Relaxed crystal structures

BaMg2 (Fd-3m), relaxed in r2SCAN:
{"group": "Fd-3m", "origin": 2, "cell": {"a": 9.37}, "sites": [["Ba", "8a", 0.125, 0.125, 0.125], ["Mg", "16d", 0.5, 0.5, 0.5]]}
